Relaxed structures: Cmcm ScGe(001) on P21 AsS2(100)

4 cells of ScGe(001) on 1 of AsS2(100), with [100] along [001]; the film is strained by −0.7% and −0.9% in the plane and +0.7% along its normal. The learned potential PET-MAD placed the film on the substrate, for up to three pairs of terminations. DFT then relaxed up to 6 Å on each side of the interface, with the rest of the substrate held and the rest of the film rigid, and the same atoms of each slab alone.

The interface (32 As, 28 Ge, 64 S and 28 Sc atoms), relaxed in r2SCAN+rVV10:
152
Lattice="7.9422 0 0 0 9.996 0 0 0 53.76" pbc="T T F"
As 3.018 2.952 6.646
S 3.28 5.033 7.452
S 4.97 2.151 7.61
S 6.808 5.016 7.798
S 4.74 0.194 8.114
S 1.278 2.417 8.066
As 6.959 7.226 8.289
S 1.325 0.406 8.412
As 4.924 4.833 9.096
S 5.075 7.084 9.556
S 0.789 7.188 9.746
As 3.137 0.034 9.814
As 0.93 5.042 10.353
S 3.222 2.139 10.566
S 6.777 2.114 10.575
As 7.016 9.877 10.917
S 2.778 5.267 11.712
S 7.201 4.965 11.982
As 4.986 2.116 12.051
S 0.873 9.88 12.342
S 5.196 9.893 12.335
S 2.763 7.077 12.649
As 0.973 2.047 12.927
S 7.155 6.784 12.886
S 2.84 1.786 14.296
As 1.08 7.045 14.256
S 7.232 2.079 14.533
S 1.179 4.882 14.841
S 4.798 4.895 14.848
As 5.019 7.113 15.189
S 2.787 9.935 15.162
S 7.184 0.228 15.387
As 2.977 4.862 16.279
S 3.215 7.079 16.666
S 6.792 7.107 16.679
As 1.083 9.951 16.774
As 6.912 4.953 17.265
S 1.204 2.109 17.361
S 4.781 2.081 17.373
As 5.019 9.86 17.761
S 0.812 5.226 18.652
As 2.976 2.115 18.851
S 5.209 4.937 18.878
S 3.197 9.893 19.192
S 6.816 9.88 19.198
S 0.764 7.077 19.506
S 5.156 6.784 19.743
As 6.916 2.047 19.784
As 7.023 7.045 21.113
S 0.841 1.786 21.153
S 5.233 2.079 21.39
S 2.799 4.895 21.704
S 7.123 4.882 21.698
As 3.021 7.113 22.045
S 0.788 9.935 22.018
S 5.185 0.228 22.244
As 0.978 4.862 23.136
S 1.216 7.079 23.523
S 4.793 7.107 23.535
As 7.026 9.951 23.631
As 4.914 4.953 24.122
S 2.782 2.081 24.23
S 7.147 2.109 24.218
As 3.02 9.86 24.617
S 6.755 5.226 25.509
As 0.977 2.115 25.708
S 3.21 4.937 25.735
S 1.199 9.893 26.049
S 4.817 9.88 26.055
S 6.707 7.077 26.363
As 4.917 2.047 26.64
S 3.157 6.784 26.6
S 6.784 1.786 28.01
As 5.024 7.045 27.969
S 3.234 2.079 28.247
S 0.749 4.932 28.455
S 5.043 4.889 28.561
As 1.004 7.154 28.927
S 6.768 9.944 28.905
S 3.234 0.192 29.044
As 6.895 4.843 29.871
S 7.105 7.057 30.345
As 5.066 -0.001 30.462
S 2.623 7.059 30.533
S 5.013 2.174 31.021
S 0.517 2.152 31.343
As 1.851 5.185 31.626
As 2.156 0.791 32.088
As 6.579 2.533 32.638
S 3.731 4.71 32.654
S 1.105 8.98 32.906
S 0.626 5.911 33.538
As 3.205 8.199 33.66
S 6.466 0.567 33.75
S 2.722 1.616 34.158
Sc 2.794 5.354 34.825
Sc 0.687 0.301 35.132
S 5.057 6.841 35.159
Sc 4.517 0.222 35.323
Sc 6.911 5.14 35.303
Ge 7.326 7.954 35.572
Ge 0.822 3.166 35.739
Ge 4.798 3.218 35.69
Ge 2.303 8.039 35.867
Sc 2.787 2.569 37.541
Ge 6.709 9.639 37.469
Sc 6.743 2.483 37.557
Ge 0.77 4.725 37.639
Sc 4.708 7.495 37.571
Ge 2.774 9.796 37.599
Ge 4.771 4.69 37.662
Sc 0.751 7.447 37.837
Sc 0.739 0.266 39.535
Sc 4.758 0.257 39.539
Ge 0.758 3.017 39.522
Ge 4.744 3.009 39.529
Ge 6.673 8.012 39.541
Sc 2.76 5.266 39.569
Sc 6.709 5.271 39.591
Ge 2.77 8.004 39.558
Sc 2.747 2.564 41.459
Sc 6.718 2.564 41.459
Ge 0.762 4.825 41.459
Ge 4.733 4.825 41.459
Sc 0.762 7.562 41.459
Sc 4.733 7.562 41.459
Ge 2.747 9.823 41.459
Ge 6.718 9.823 41.459
Sc 0.764 0.333 43.327
Sc 4.736 0.333 43.327
Ge 0.763 3.059 43.337
Ge 4.734 3.059 43.337
Sc 2.75 5.33 43.327
Sc 6.721 5.33 43.327
Ge 2.748 8.057 43.337
Ge 6.719 8.057 43.337
Ge 0.764 4.869 45.236
Ge 4.735 4.869 45.236
Ge 2.75 9.867 45.236
Ge 6.721 9.867 45.236
Sc 2.749 2.638 45.274
Sc 6.72 2.638 45.274
Sc 0.763 7.636 45.274
Sc 4.734 7.636 45.274
Sc 0.766 0.341 47.073
Sc 4.737 0.341 47.073
Sc 2.752 5.339 47.073
Sc 6.723 5.339 47.073
Ge 0.766 3.328 47.24
Ge 4.738 3.328 47.24
Ge 2.752 8.325 47.24
Ge 6.723 8.325 47.24

The strained slab of Cmcm ScGe(001) alone (28 Ge and 28 Sc atoms), relaxed in r2SCAN+rVV10:
56
Lattice="7.9422 0 0 0 9.996 0 0 0 25.6" pbc="T T F"
Ge 0.712 3.361 6.977
Ge 4.683 3.361 6.977
Ge 2.697 8.358 6.977
Ge 6.668 8.359 6.977
Sc 0.711 0.362 7.163
Sc 4.682 0.362 7.163
Sc 2.697 5.36 7.164
Sc 6.668 5.359 7.163
Sc 2.697 2.63 8.958
Sc 6.668 2.63 8.958
Ge 0.711 4.851 8.99
Ge 4.682 4.851 8.99
Sc 0.711 7.628 8.958
Sc 4.682 7.628 8.958
Ge 2.697 9.849 8.99
Ge 6.668 9.849 8.99
Sc 0.711 0.332 10.903
Sc 4.682 0.332 10.903
Ge 0.711 3.042 10.898
Ge 4.682 3.042 10.898
Sc 2.696 5.33 10.903
Sc 6.667 5.33 10.904
Ge 2.696 8.041 10.898
Ge 6.667 8.04 10.898
Sc 2.696 2.589 12.801
Sc 6.667 2.589 12.801
Ge 0.71 4.851 12.801
Ge 4.681 4.851 12.801
Sc 0.71 7.587 12.801
Sc 4.681 7.587 12.801
Ge 2.696 9.848 12.801
Ge 6.667 9.848 12.801
Sc 0.713 0.358 14.668
Sc 4.684 0.358 14.668
Ge 0.711 3.084 14.678
Ge 4.682 3.084 14.678
Sc 2.698 5.356 14.668
Sc 6.669 5.356 14.668
Ge 2.697 8.082 14.678
Ge 6.668 8.082 14.678
Sc 2.697 2.664 16.616
Sc 6.668 2.664 16.616
Ge 0.713 4.895 16.578
Ge 4.684 4.895 16.578
Sc 0.712 7.662 16.616
Sc 4.683 7.662 16.616
Ge 2.698 9.893 16.578
Ge 6.669 9.893 16.578
Sc 0.715 0.366 18.415
Sc 4.686 0.366 18.415
Sc 2.7 5.364 18.415
Sc 6.671 5.364 18.415
Ge 0.715 3.353 18.582
Ge 4.686 3.353 18.582
Ge 2.7 8.351 18.582
Ge 6.672 8.351 18.582
